Relaxed structures: P42/m PdS(101) on F-43m AgI(110)

1 cell of PdS(101) on 2 of AgI(110), with [010] along [001]; the film is strained by +1.0% and −0.3% in the plane and −0.3% along its normal. The learned potential PET-MAD placed the film on the substrate, for up to three pairs of terminations. DFT then relaxed up to 6 Å on each side of the interface, with the rest of the substrate held and the rest of the film rigid, and the same atoms of each slab alone.

The interface (16 Ag, 16 I, 40 Pd and 40 S atoms), relaxed in r2SCAN+rVV10:
112
Lattice="0 6.5123 0 -9.2098 0 0 0 0 53.76" pbc="T T F"
I -5 1.716 7.144
I -0.395 1.716 7.144
Ag -7.34 2.559 8.475
Ag -2.736 2.559 8.475
Ag -8.937 0.201 9.371
Ag -4.332 0.201 9.371
I -6.726 5.031 9.652
I -2.121 5.031 9.652
I -4.605 1.628 11.85
I 0 1.628 11.85
Ag -6.907 3.256 11.85
Ag -2.302 3.256 11.85
Ag -4.605 0 14.153
Ag 0 0 14.153
I -6.907 4.884 14.153
I -2.302 4.884 14.153
I -4.605 1.628 16.455
I 0 1.628 16.455
Ag -6.907 3.256 16.455
Ag -2.302 3.256 16.455
Ag -4.605 0 18.758
Ag 0 0 18.758
I -6.907 4.884 18.758
I -2.302 4.884 18.758
I -0.226 2.15 20.516
Ag -6.774 2.902 20.852
I -4.467 1.472 21.334
Ag -2.463 3.307 21.987
Ag -8.248 1.005 22.709
I -6.705 4.86 22.932
I -1.448 5.724 22.956
Ag -4.153 5.475 23.752
Pd -4.297 1.871 24.219
S -6.635 1.68 24.398
S -2.033 2.332 24.364
Pd -0.691 0.62 25.177
Pd -7.587 3.631 25.179
S -3.704 4.894 26.145
S -8.338 5.654 26.107
Pd -6.367 0.344 26.285
Pd -1.756 3.644 26.274
S -4.43 1.617 26.5
S -9.042 2.38 26.485
Pd -2.839 0.159 27.419
Pd -5.157 3.628 27.479
S -1.537 4.887 28.225
S -6.137 5.622 28.237
Pd -8.465 5.321 28.445
Pd -8.752 1.934 28.745
S -1.86 1.628 28.956
S -6.469 2.358 28.958
Pd -2.82 3.62 29.741
Pd -5.156 0.578 29.774
S -8.184 4.881 30.729
S -3.591 5.629 30.723
Pd -1.639 0.368 30.896
Pd -6.242 3.622 30.894
S -8.891 1.616 31.067
S -4.303 2.363 31.062
Pd -7.325 0.151 32.016
Pd -0.454 3.624 32.047
S -6.021 4.875 32.835
S -1.419 5.629 32.837
Pd -3.739 5.298 33.051
Pd -4.023 1.945 33.342
S -6.341 1.617 33.556
S -1.74 2.368 33.557
Pd -7.307 3.62 34.344
Pd -0.433 0.578 34.377
S -3.461 4.881 35.331
S -8.078 5.629 35.326
Pd -6.125 0.368 35.499
Pd -1.518 3.622 35.496
S -4.168 1.616 35.67
S -8.79 2.363 35.664
Pd -2.602 0.151 36.619
Pd -4.941 3.624 36.65
S -1.298 4.875 37.438
S -5.906 5.629 37.44
Pd -8.226 5.298 37.654
Pd -8.509 1.945 37.945
S -1.618 1.617 38.159
S -6.227 2.368 38.16
Pd -2.584 3.62 38.947
Pd -4.919 0.578 38.98
S -7.947 4.881 39.934
S -3.354 5.629 39.928
Pd -1.402 0.368 40.102
Pd -6.005 3.622 40.099
S -8.655 1.616 40.273
S -4.067 2.363 40.267
Pd -7.088 0.151 41.221
Pd -0.218 3.624 41.252
S -5.76 4.879 42.024
S -1.161 5.628 42.029
Pd -3.472 5.298 42.253
Pd -3.776 1.913 42.543
S -6.095 1.604 42.764
S -1.486 2.369 42.792
Pd -7.069 3.595 43.517
Pd -0.165 0.598 43.567
S -7.768 5.648 44.391
S -3.128 4.842 44.519
Pd -5.868 0.398 44.748
Pd -1.235 3.552 44.781
S -3.89 1.58 44.868
S -8.476 2.322 44.941
Pd -4.753 3.656 45.546
Pd -2.172 0.144 45.576
S -0.911 4.995 46.603
Pd -7.882 5.269 46.575
S -5.583 5.506 46.625

The strained slab of P42/m PdS(101) alone (40 Pd and 40 S atoms), relaxed in r2SCAN+rVV10:
80
Lattice="0 6.5123 0 -9.2098 0 0 0 0 35.84" pbc="T T F"
S -6.633 1.722 6.8
S -2.067 2.248 6.797
Pd -4.316 1.96 6.856
Pd -0.8 0.594 7.823
Pd -7.478 3.574 7.85
S -3.722 4.924 8.495
Pd -1.756 3.69 8.64
S -8.313 5.665 8.563
Pd -6.334 0.348 8.701
S -9.081 2.397 8.885
S -4.425 1.596 9.039
Pd -2.825 0.133 9.845
Pd -5.122 3.653 9.915
S -1.515 4.873 10.631
S -6.113 5.642 10.663
Pd -8.432 5.334 10.878
Pd -8.729 1.929 11.156
S -1.838 1.624 11.378
S -6.449 2.364 11.389
Pd -5.125 0.583 12.201
Pd -2.789 3.625 12.168
S -3.559 5.634 13.149
S -8.152 4.886 13.155
Pd -1.607 0.373 13.323
Pd -6.21 3.627 13.32
S -8.86 1.621 13.494
S -4.272 2.368 13.488
Pd -7.293 0.156 14.442
Pd -0.423 3.629 14.473
S -5.99 4.88 15.261
S -1.388 5.634 15.263
Pd -3.708 5.303 15.478
Pd -3.991 1.95 15.769
S -6.309 1.622 15.982
S -1.709 2.373 15.983
Pd -0.401 0.583 16.804
Pd -7.276 3.625 16.771
S -3.429 4.886 17.758
S -8.046 5.634 17.752
Pd -6.094 0.373 17.926
Pd -1.487 3.627 17.923
S -4.137 1.621 18.097
S -8.758 2.368 18.091
Pd -2.57 0.156 19.045
Pd -4.91 3.629 19.076
S -1.267 4.88 19.864
S -5.875 5.634 19.866
Pd -8.194 5.303 20.081
Pd -8.478 1.95 20.372
S -1.586 1.622 20.585
S -6.196 2.373 20.586
Pd -4.888 0.583 21.407
Pd -2.553 3.625 21.374
S -7.916 4.886 22.361
S -3.323 5.634 22.355
Pd -1.371 0.373 22.529
Pd -5.974 3.627 22.526
S -8.624 1.621 22.7
S -4.035 2.368 22.694
Pd -7.057 0.156 23.648
Pd -0.187 3.629 23.679
S -5.729 4.884 24.451
S -1.13 5.633 24.456
Pd -3.441 5.303 24.68
Pd -3.745 1.918 24.97
S -6.064 1.609 25.19
S -1.455 2.374 25.219
Pd -7.038 3.6 25.943
Pd -0.133 0.603 25.993
S -7.737 5.653 26.817
S -3.096 4.847 26.945
Pd -5.837 0.403 27.174
Pd -1.204 3.557 27.208
S -3.859 1.585 27.294
S -8.445 2.327 27.367
Pd -2.141 0.149 28.003
Pd -4.722 3.661 27.973
S -0.88 5 29.029
Pd -7.851 5.274 29.002
S -5.552 5.511 29.051

The interface (16 Ag, 16 I, 40 Pd and 40 S atoms), relaxed in r2SCAN+rVV10:
112
Lattice="0 6.5123 0 -9.2098 0 0 0 0 53.76" pbc="T T F"
I -5 1.716 6.96
I -0.395 1.716 6.96
Ag -7.34 2.559 8.291
Ag -2.736 2.559 8.291
Ag -8.937 0.201 9.187
Ag -4.332 0.201 9.187
I -6.726 5.031 9.467
I -2.121 5.031 9.467
I -4.605 1.628 11.666
I 0 1.628 11.666
Ag -6.907 3.256 11.666
Ag -2.302 3.256 11.666
Ag -4.605 0 13.968
Ag 0 0 13.968
I -6.907 4.884 13.968
I -2.302 4.884 13.968
I -4.605 1.628 16.271
I 0 1.628 16.271
Ag -6.907 3.256 16.271
Ag -2.302 3.256 16.271
Ag -4.605 0 18.573
Ag 0 0 18.573
I -6.907 4.884 18.573
I -2.302 4.884 18.573
I -4.439 1.988 20.612
I -0.341 1.719 20.854
Ag -7.05 2.932 21.083
Ag -2.312 3.779 21.315
I -6.426 5.681 21.994
Ag -3.444 1.883 23.393
I -2.738 5.512 23.544
Ag -0.654 1.263 23.652
S -7.07 2.879 23.785
Pd -5.133 4.126 23.772
S -7.803 6.222 24.177
Pd -6.185 1.145 25.06
Pd -8.419 4.21 25.128
S -4.774 2.901 25.712
S -0.251 2.241 25.847
Pd -2.542 2.48 25.974
Pd -2.767 5.918 26.311
S -5.097 6.178 26.483
S -0.525 5.505 26.567
Pd -6.084 4.198 27.242
Pd -8.394 0.734 27.316
S -6.83 2.205 28.262
S -2.218 2.95 28.29
Pd -4.877 0.955 28.427
Pd -0.263 4.21 28.461
S -7.52 5.465 28.608
S -2.937 6.215 28.62
Pd -1.348 1.164 29.563
Pd -3.687 4.204 29.594
S -4.653 2.199 30.384
S -0.044 2.953 30.382
Pd -6.972 2.53 30.599
Pd -7.256 5.883 30.889
S -4.974 5.46 31.104
S -0.364 6.211 31.103
Pd -3.666 0.738 31.925
Pd -1.331 4.208 31.892
S -2.101 2.199 32.873
S -6.694 2.947 32.879
Pd -0.149 0.947 33.047
Pd -4.752 4.206 33.044
S -2.813 5.465 33.212
S -7.402 6.212 33.217
Pd -5.835 1.164 34.166
Pd -8.174 4.204 34.197
S -9.139 2.199 34.987
S -4.531 2.953 34.985
Pd -2.249 2.53 35.202
Pd -2.533 5.883 35.492
S -0.251 5.46 35.707
S -4.851 6.211 35.706
Pd -8.153 0.738 36.528
Pd -5.817 4.208 36.494
S -6.588 2.199 37.476
S -1.971 2.947 37.482
Pd -4.636 0.947 37.65
Pd -0.029 4.206 37.647
S -7.3 5.465 37.815
S -2.679 6.212 37.82
Pd -1.112 1.164 38.769
Pd -3.451 4.204 38.8
S -4.416 2.199 39.59
S -9.018 2.953 39.588
Pd -6.736 2.53 39.805
Pd -7.02 5.883 40.095
S -4.737 5.46 40.31
S -0.128 6.211 40.309
Pd -3.43 0.738 41.13
Pd -1.094 4.208 41.097
S -1.846 2.192 42.028
S -6.441 2.939 42.075
Pd -9.112 0.959 42.247
Pd -4.517 4.223 42.251
S -2.568 5.468 42.435
S -7.147 6.232 42.418
Pd -5.562 1.15 43.367
Pd -7.885 4.219 43.402
S -8.906 2.27 44.17
S -4.231 2.967 44.218
Pd -2.007 2.518 44.344
Pd -2.258 5.909 44.717
S -9.082 5.43 45.028
S -4.556 6.127 44.975
Pd -7.941 0.868 45.658
Pd -5.807 4.168 45.67
Pd -4.572 1.612 46.06
S -7.684 5.27 46.639
S -6.584 2.269 46.825

The strained slab of P42/m PdS(101) alone (40 Pd and 40 S atoms), relaxed in r2SCAN+rVV10:
80
Lattice="0 6.5123 0 -9.2098 0 0 0 0 38.4" pbc="T T F"
S -7.048 2.881 7.67
S -7.448 5.995 7.868
Pd -5.754 4.587 8.485
Pd -6.193 1.128 8.978
Pd -8.539 4.14 9.001
S -0.281 2.118 9.65
S -4.748 2.878 9.743
Pd -2.471 2.514 10.035
Pd -2.718 5.93 10.324
S -5.044 6.106 10.377
S -0.48 5.511 10.469
Pd -8.367 0.755 11.21
Pd -5.992 4.157 11.313
S -6.817 2.193 12.219
S -2.137 2.961 12.233
Pd -4.858 0.943 12.368
Pd -0.204 4.224 12.38
S -7.477 5.487 12.546
S -2.915 6.218 12.591
Pd -1.319 1.154 13.495
Pd -3.658 4.193 13.527
S -4.623 2.188 14.316
S -0.015 2.942 14.315
Pd -6.942 2.519 14.531
Pd -7.226 5.872 14.822
S -4.944 5.449 15.036
S -0.335 6.2 15.036
Pd -1.301 4.198 15.824
Pd -3.636 0.727 15.857
S -2.071 2.189 16.805
S -6.665 2.936 16.811
Pd -0.119 0.937 16.979
Pd -4.722 4.195 16.976
S -2.784 5.455 17.144
S -7.372 6.201 17.15
Pd -5.805 1.154 18.098
Pd -8.145 4.193 18.129
S -9.11 2.188 18.919
S -4.502 2.942 18.918
Pd -2.22 2.519 19.134
Pd -2.503 5.872 19.425
S -0.221 5.449 19.639
S -4.821 6.2 19.639
Pd -5.788 4.198 20.427
Pd -8.123 0.727 20.46
S -6.558 2.189 21.408
S -1.942 2.936 21.414
Pd -4.606 0.937 21.582
Pd 0.001 4.195 21.579
S -7.27 5.455 21.747
S -2.649 6.201 21.753
Pd -1.082 1.154 22.701
Pd -3.422 4.193 22.732
S -4.387 2.188 23.522
S -8.988 2.942 23.52
Pd -6.706 2.519 23.737
Pd -6.99 5.872 24.028
S -4.708 5.449 24.242
S -0.098 6.2 24.241
Pd -1.065 4.198 25.03
Pd -3.4 0.727 25.063
S -1.816 2.181 25.961
S -6.412 2.928 26.008
Pd -9.082 0.949 26.18
Pd -4.487 4.213 26.184
S -2.538 5.457 26.367
S -7.117 6.222 26.35
Pd -5.532 1.139 27.299
Pd -7.855 4.208 27.335
S -8.877 2.259 28.103
S -4.201 2.957 28.151
Pd -1.978 2.508 28.276
Pd -2.228 5.898 28.649
S -4.527 6.117 28.908
S -9.053 5.419 28.961
Pd -7.911 0.857 29.59
Pd -5.777 4.157 29.602
Pd -4.542 1.601 29.992
S -7.654 5.259 30.571
S -6.554 2.258 30.757
